Relaxed structures: P21/m MoTe2(001) on F-43m ZnTe(110)

6 cells of MoTe2(001) on 5 of ZnTe(110), with [010] along [1-11]; the film is strained by +0.5% and −1.9% in the plane and +1.4% along its normal. The learned potential PET-MAD placed the film on the substrate, for up to three pairs of terminations. DFT then relaxed up to 6 Å on each side of the interface, with the rest of the substrate held and the rest of the film rigid, and the same atoms of each slab alone.

The interface (24 Mo, 93 Te and 45 Zn atoms), relaxed in r2SCAN+rVV10:
162
Lattice="-8.606 6.0853 0 -4.303 -12.1707 0 0 0 46.08" pbc="T T F"
Te -6.458 -7.771 7.081
Te -10.761 -1.686 7.081
Te -6.458 -1.685 7.081
Te -2.155 -1.686 7.081
Te -6.458 4.4 7.081
Zn -8.611 -6.551 7.809
Zn -4.308 -6.551 7.809
Zn -8.611 -0.466 7.809
Zn -4.308 -0.466 7.809
Zn -8.611 5.62 7.809
Zn -6.456 -9.112 9.342
Zn -10.759 -3.026 9.342
Zn -6.456 -3.026 9.342
Zn -2.153 -3.026 9.342
Zn -6.456 3.059 9.342
Te -4.306 -10.643 9.446
Te -8.609 -4.557 9.446
Te -4.306 -4.557 9.446
Te -8.609 1.528 9.446
Te -4.306 1.528 9.446
Te -6.454 -7.624 11.55
Zn -8.605 -6.096 11.593
Zn -4.302 -6.096 11.593
Te -10.757 -1.538 11.55
Te -6.454 -1.538 11.55
Te -2.151 -1.538 11.55
Zn -8.605 -0.011 11.593
Zn -4.302 -0.011 11.593
Te -6.454 4.547 11.55
Zn -8.605 6.075 11.593
Te -4.303 -10.649 13.716
Zn -6.454 -9.128 13.716
Te -8.606 -4.564 13.716
Te -4.303 -4.564 13.716
Zn -10.757 -3.043 13.716
Zn -6.454 -3.043 13.716
Zn -2.151 -3.043 13.716
Te -8.606 1.521 13.716
Te -4.303 1.521 13.716
Zn -6.455 3.043 13.716
Te -6.454 -7.607 15.868
Zn -8.606 -6.085 15.868
Zn -4.303 -6.085 15.868
Te -10.757 -1.521 15.868
Te -6.455 -1.521 15.868
Te -2.151 -1.521 15.868
Zn -8.606 0 15.868
Zn -4.303 0 15.868
Zn 0 0 15.868
Te -6.455 4.564 15.868
Te -4.303 -10.649 18.019
Zn -6.454 -9.128 18.019
Te -8.606 -4.564 18.019
Te -4.303 -4.564 18.019
Zn -10.757 -3.043 18.019
Zn -6.454 -3.043 18.019
Zn -2.151 -3.043 18.019
Te -8.606 1.521 18.019
Te -4.303 1.521 18.019
Zn -6.455 3.043 18.019
Zn -4.315 -6.097 20.147
Zn -0.005 -0.01 20.149
Te -6.461 -7.629 20.192
Zn -8.607 -6.096 20.15
Te -10.762 -1.531 20.175
Te -6.458 -1.53 20.184
Te -2.158 -1.533 20.181
Zn -8.607 -0.006 20.151
Zn -4.308 0.001 20.159
Te -6.457 4.55 20.189
Te -4.317 -10.634 22.29
Te -8.604 -4.552 22.294
Te -4.324 -4.532 22.275
Te -8.601 1.536 22.295
Te -4.315 1.539 22.312
Zn -6.463 -9.092 22.417
Zn -10.761 -3.029 22.365
Zn -6.47 -2.986 22.406
Zn -2.154 -3.028 22.376
Zn -6.462 3.091 22.415
Zn -4.331 -6.502 23.923
Zn -8.603 -6.51 23.971
Zn -8.605 -0.43 23.963
Zn -4.329 -0.447 23.958
Zn -8.633 5.657 23.955
Te -10.781 -1.654 24.584
Te -2.174 -1.69 24.621
Te -6.454 -7.746 24.672
Te -6.473 -1.681 24.681
Te -6.467 4.452 24.658
Te -3.782 -6.904 27.994
Te -6.631 -4.883 27.996
Te -9.48 -2.872 28
Te -3.054 0.203 27.999
Te -5.907 2.195 28.001
Te -8.777 4.244 27.995
Te -4.101 -10.433 28.556
Te -6.974 -8.401 28.601
Te -9.824 -6.371 28.585
Te -3.386 -3.329 28.564
Te -6.241 -1.295 28.614
Te -9.117 0.721 28.562
Mo -11.293 -2.344 29.926
Mo -1.97 -1.33 29.935
Mo -7.705 2.723 29.94
Mo -5.561 -6.402 29.954
Mo -8.412 -4.379 29.96
Mo -4.833 0.696 29.969
Mo -6.413 -10.664 30.167
Mo -9.284 -8.642 30.172
Mo -12.149 -6.609 30.158
Mo -2.834 -5.591 30.154
Mo -5.692 -3.568 30.17
Mo -8.564 -1.542 30.167
Te -4.994 -8.668 31.514
Te -7.873 -6.642 31.529
Te -10.743 -4.607 31.511
Te -1.418 -3.597 31.506
Te -4.276 -1.572 31.524
Te -7.159 0.462 31.523
Te -4.618 -5.09 32.121
Te -7.487 -3.056 32.127
Te -10.369 -1.035 32.107
Te -1.036 -0.023 32.112
Te -3.899 2.017 32.132
Te -6.781 4.038 32.117
Te -3.537 -9.628 35.164
Te -6.406 -7.6 35.164
Te -9.274 -5.571 35.164
Te -2.82 -2.529 35.164
Te -5.688 -0.5 35.164
Te -8.557 1.528 35.164
Te -3.185 -6.097 35.746
Te -6.053 -4.069 35.746
Te -8.922 -2.04 35.746
Te -2.468 1.002 35.746
Te -5.336 3.031 35.746
Te -8.205 5.059 35.746
Mo -4.596 -8.089 37.119
Mo -7.465 -6.061 37.119
Mo -10.334 -4.033 37.119
Mo -3.879 -0.99 37.119
Mo -6.748 1.039 37.119
Mo -9.617 3.067 37.119
Mo -4.456 -10.941 37.326
Mo -7.325 -8.912 37.326
Mo -10.194 -6.884 37.326
Mo -3.739 -3.841 37.326
Mo -6.608 -1.813 37.326
Mo -9.476 0.216 37.326
Te -5.152 -5.839 38.73
Te -8.021 -3.81 38.73
Te -10.889 -1.782 38.73
Te -1.566 -0.768 38.73
Te -4.435 1.261 38.73
Te -7.303 3.289 38.73
Te -5.52 -9.405 39.283
Te -8.389 -7.377 39.283
Te -11.258 -5.348 39.283
Te -1.934 -4.334 39.283
Te -4.803 -2.306 39.283
Te -7.672 -0.277 39.283

The strained slab of P21/m MoTe2(001) alone (24 Mo and 48 Te atoms), relaxed in r2SCAN+rVV10:
72
Lattice="-8.606 6.0853 0 -4.303 -12.1707 0 0 0 25.6" pbc="T T F"
Te -3.747 -6.838 7.157
Te -6.614 -4.81 7.155
Te -9.484 -2.783 7.158
Te -3.026 0.262 7.155
Te -5.897 2.288 7.159
Te -8.766 4.32 7.155
Te -4.079 -10.353 7.728
Te -6.948 -8.324 7.73
Te -9.815 -6.298 7.732
Te -3.362 -3.254 7.732
Te -6.231 -1.225 7.732
Te -9.1 0.804 7.73
Mo -5.539 -6.328 9.106
Mo -8.405 -4.301 9.107
Mo -11.277 -2.272 9.108
Mo -1.952 -1.256 9.107
Mo -4.815 0.768 9.107
Mo -7.692 2.803 9.107
Mo -6.396 -10.587 9.318
Mo -9.263 -8.561 9.319
Mo -12.134 -6.53 9.318
Mo -2.808 -5.52 9.319
Mo -5.68 -3.488 9.318
Mo -8.551 -1.459 9.319
Te -4.987 -8.591 10.68
Te -7.854 -6.563 10.679
Te -10.723 -4.535 10.679
Te -1.4 -3.521 10.678
Te -4.268 -1.494 10.68
Te -7.137 0.537 10.675
Te -4.602 -5.007 11.271
Te -7.472 -2.977 11.272
Te -10.341 -0.951 11.275
Te -1.016 0.066 11.272
Te -3.885 2.093 11.274
Te -6.752 4.123 11.272
Te -3.328 -9.288 14.249
Te -6.196 -7.26 14.249
Te -9.065 -5.231 14.249
Te -2.611 -2.188 14.249
Te -5.479 -0.16 14.249
Te -8.348 1.869 14.249
Te -2.976 -5.757 14.831
Te -5.844 -3.728 14.831
Te -8.713 -1.7 14.831
Te -2.259 1.343 14.831
Te -5.127 3.371 14.831
Te -7.996 5.4 14.831
Mo -4.387 -7.749 16.204
Mo -7.256 -5.721 16.204
Mo -10.125 -3.692 16.204
Mo -3.67 -0.649 16.204
Mo -6.539 1.379 16.204
Mo -9.407 3.407 16.204
Mo -4.247 -10.6 16.411
Mo -7.116 -8.572 16.411
Mo -9.985 -6.543 16.411
Mo -3.53 -3.501 16.411
Mo -6.399 -1.472 16.411
Mo -9.267 0.556 16.411
Te -4.943 -5.498 17.814
Te -7.811 -3.47 17.814
Te -10.68 -1.441 17.814
Te -1.357 -0.427 17.814
Te -4.226 1.601 17.814
Te -7.094 3.63 17.814
Te -5.311 -9.065 18.368
Te -8.18 -7.036 18.368
Te -11.049 -5.008 18.368
Te -1.725 -3.994 18.368
Te -4.594 -1.965 18.368
Te -7.463 0.063 18.368

The interface (24 Mo, 93 Te and 45 Zn atoms), relaxed in r2SCAN+rVV10:
162
Lattice="-8.606 6.0853 0 -4.303 -12.1707 0 0 0 46.08" pbc="T T F"
Te -6.458 -7.771 7.08
Te -10.761 -1.686 7.08
Te -6.458 -1.685 7.08
Te -2.155 -1.686 7.08
Te -6.458 4.4 7.08
Zn -8.611 -6.551 7.808
Zn -4.308 -6.551 7.808
Zn -8.611 -0.466 7.808
Zn -4.308 -0.466 7.808
Zn -8.611 5.62 7.808
Zn -6.456 -9.112 9.341
Zn -10.759 -3.026 9.341
Zn -6.456 -3.026 9.341
Zn -2.153 -3.026 9.341
Zn -6.456 3.059 9.341
Te -4.306 -10.643 9.445
Te -8.609 -4.557 9.445
Te -4.306 -4.557 9.445
Te -8.609 1.528 9.445
Te -4.306 1.528 9.445
Te -6.454 -7.624 11.549
Te -10.757 -1.538 11.549
Te -6.454 -1.538 11.549
Te -2.151 -1.538 11.549
Te -6.454 4.547 11.549
Zn -8.605 -6.096 11.592
Zn -4.302 -6.096 11.592
Zn -8.605 -0.011 11.592
Zn -4.302 -0.011 11.592
Zn -8.605 6.075 11.592
Te -4.303 -10.649 13.715
Zn -6.454 -9.128 13.715
Te -8.606 -4.564 13.715
Te -4.303 -4.564 13.715
Zn -10.757 -3.043 13.715
Zn -6.454 -3.043 13.715
Zn -2.151 -3.043 13.715
Te -8.606 1.521 13.715
Te -4.303 1.521 13.715
Zn -6.455 3.043 13.715
Te -6.454 -7.607 15.867
Zn -8.606 -6.085 15.867
Zn -4.303 -6.085 15.867
Te -10.757 -1.521 15.867
Te -6.455 -1.521 15.867
Te -2.151 -1.521 15.867
Zn -8.606 0 15.867
Zn -4.303 0 15.867
Zn 0 0 15.867
Te -6.455 4.564 15.867
Te -4.303 -10.649 18.018
Zn -6.454 -9.128 18.018
Te -8.606 -4.564 18.018
Te -4.303 -4.564 18.018
Zn -10.757 -3.043 18.018
Zn -6.454 -3.043 18.018
Zn -2.151 -3.043 18.018
Te -8.606 1.521 18.018
Te -4.303 1.521 18.018
Zn -6.455 3.043 18.018
Zn -8.602 -6.096 20.149
Zn -4.311 -6.099 20.145
Zn -8.603 -0.008 20.149
Zn -8.606 6.076 20.149
Te -6.456 -7.631 20.192
Te -10.757 -1.533 20.175
Te -6.454 -1.532 20.184
Te -2.153 -1.532 20.179
Zn -4.304 0 20.158
Te -6.453 4.55 20.189
Te -4.307 -10.638 22.294
Te -8.598 -4.555 22.295
Te -4.316 -4.537 22.274
Te -8.593 1.534 22.292
Te -4.308 1.538 22.31
Zn -6.454 -9.096 22.418
Zn -10.752 -3.029 22.368
Zn -6.462 -2.99 22.405
Zn -2.146 -3.032 22.37
Zn -6.454 3.091 22.416
Zn -4.318 -6.505 23.925
Zn -8.595 -6.516 23.971
Zn -4.318 -0.45 23.954
Zn -8.591 -0.43 23.961
Zn -8.618 5.651 23.958
Te -10.765 -1.653 24.588
Te -2.163 -1.696 24.614
Te -6.443 -7.749 24.671
Te -6.461 -1.683 24.679
Te -6.455 4.442 24.664
Te -3.782 -7.038 27.999
Te -6.628 -5.013 28.001
Te -9.48 -3.005 28
Te -3.052 0.072 28.005
Te -5.906 2.065 28.003
Te -8.777 4.109 27.997
Te -4.099 -10.566 28.56
Te -6.972 -8.534 28.604
Te -9.821 -6.502 28.591
Te -3.384 -3.462 28.567
Te -6.239 -1.428 28.618
Te -9.115 0.59 28.566
Mo -11.29 -2.477 29.93
Mo -1.968 -1.463 29.939
Mo -7.704 2.591 29.944
Mo -5.561 -6.534 29.96
Mo -8.411 -4.51 29.963
Mo -4.832 0.565 29.972
Mo -2.833 -5.724 30.158
Mo -5.689 -3.701 30.175
Mo -8.562 -1.674 30.169
Mo -2.108 1.374 30.172
Mo -4.98 3.398 30.175
Mo -7.844 5.429 30.161
Te -4.991 -8.801 31.518
Te -7.871 -6.774 31.534
Te -10.741 -4.74 31.515
Te -1.416 -3.729 31.51
Te -4.273 -1.703 31.528
Te -7.158 0.329 31.527
Te -4.615 -5.222 32.126
Te -7.485 -3.187 32.131
Te -10.366 -1.168 32.11
Te -1.033 -0.156 32.116
Te -3.897 1.885 32.136
Te -6.779 3.906 32.121
Te -3.535 -9.769 35.17
Te -6.403 -7.74 35.17
Te -9.272 -5.712 35.17
Te -2.817 -2.669 35.17
Te -5.686 -0.641 35.17
Te -8.555 1.388 35.17
Te -3.188 -6.24 35.752
Te -6.057 -4.211 35.752
Te -8.925 -2.183 35.752
Te -2.471 0.86 35.752
Te -5.34 2.888 35.752
Te -8.208 4.917 35.752
Mo -4.6 -8.232 37.127
Mo -7.469 -6.204 37.127
Mo -10.337 -4.175 37.127
Mo -3.883 -1.133 37.127
Mo -6.751 0.896 37.127
Mo -9.62 2.924 37.127
Mo -4.464 -11.081 37.336
Mo -7.332 -9.052 37.336
Mo -10.201 -7.024 37.336
Mo -3.747 -3.981 37.336
Mo -6.615 -1.953 37.336
Mo -9.484 0.076 37.336
Te -5.154 -5.971 38.735
Te -8.023 -3.942 38.735
Te -10.892 -1.914 38.735
Te -1.569 -0.9 38.735
Te -4.437 1.129 38.735
Te -7.306 3.157 38.735
Te -5.526 -9.539 39.293
Te -8.395 -7.51 39.293
Te -11.263 -5.482 39.293
Te -1.94 -4.468 39.293
Te -4.809 -2.439 39.293
Te -7.678 -0.411 39.293

The strained slab of P21/m MoTe2(001) alone (24 Mo and 48 Te atoms), relaxed in r2SCAN+rVV10:
72
Lattice="-8.606 6.0853 0 -4.303 -12.1707 0 0 0 25.6" pbc="T T F"
Te -3.756 -7.045 7.034
Te -6.622 -5.016 7.031
Te -9.489 -2.989 7.031
Te -3.036 0.053 7.033
Te -5.907 2.082 7.033
Te -8.773 4.112 7.031
Te -4.093 -10.567 7.612
Te -6.961 -8.537 7.612
Te -9.83 -6.51 7.614
Te -3.374 -3.468 7.613
Te -6.244 -1.44 7.613
Te -9.114 0.591 7.611
Mo -5.551 -6.539 8.983
Mo -8.416 -4.51 8.982
Mo -11.284 -2.484 8.982
Mo -1.961 -1.469 8.982
Mo -4.831 0.559 8.982
Mo -7.702 2.589 8.982
Mo -2.823 -5.73 9.203
Mo -5.688 -3.703 9.202
Mo -8.561 -1.671 9.201
Mo -2.105 1.37 9.202
Mo -4.973 3.397 9.202
Mo -7.844 5.428 9.202
Te -4.995 -8.802 10.552
Te -7.865 -6.774 10.553
Te -10.731 -4.745 10.553
Te -1.41 -3.732 10.554
Te -4.277 -1.703 10.553
Te -7.147 0.326 10.552
Te -4.622 -5.232 11.155
Te -7.49 -3.2 11.152
Te -10.361 -1.176 11.155
Te -1.037 -0.159 11.155
Te -3.906 1.867 11.155
Te -6.773 3.897 11.153
Te -3.728 -10.052 14.249
Te -6.597 -8.024 14.249
Te -9.466 -5.995 14.249
Te -3.011 -2.953 14.249
Te -5.88 -0.924 14.249
Te -8.749 1.104 14.249
Te -3.382 -6.523 14.831
Te -6.251 -4.495 14.831
Te -9.119 -2.466 14.831
Te -2.665 0.576 14.831
Te -5.533 2.605 14.831
Te -8.402 4.633 14.831
Mo -4.794 -8.516 16.206
Mo -7.663 -6.487 16.206
Mo -10.531 -4.459 16.206
Mo -4.077 -1.416 16.206
Mo -6.945 0.612 16.206
Mo -9.814 2.641 16.206
Mo -4.658 -11.364 16.415
Mo -7.526 -9.336 16.415
Mo -10.395 -7.307 16.415
Mo -3.94 -4.265 16.415
Mo -6.809 -2.236 16.415
Mo -9.678 -0.208 16.415
Te -5.348 -6.255 17.814
Te -8.217 -4.226 17.814
Te -11.086 -2.198 17.814
Te -1.763 -1.183 17.814
Te -4.631 0.845 17.814
Te -7.5 2.873 17.814
Te -5.72 -9.822 18.372
Te -8.589 -7.794 18.372
Te -11.457 -5.765 18.372
Te -2.134 -4.751 18.372
Te -5.003 -2.723 18.372
Te -7.871 -0.694 18.372
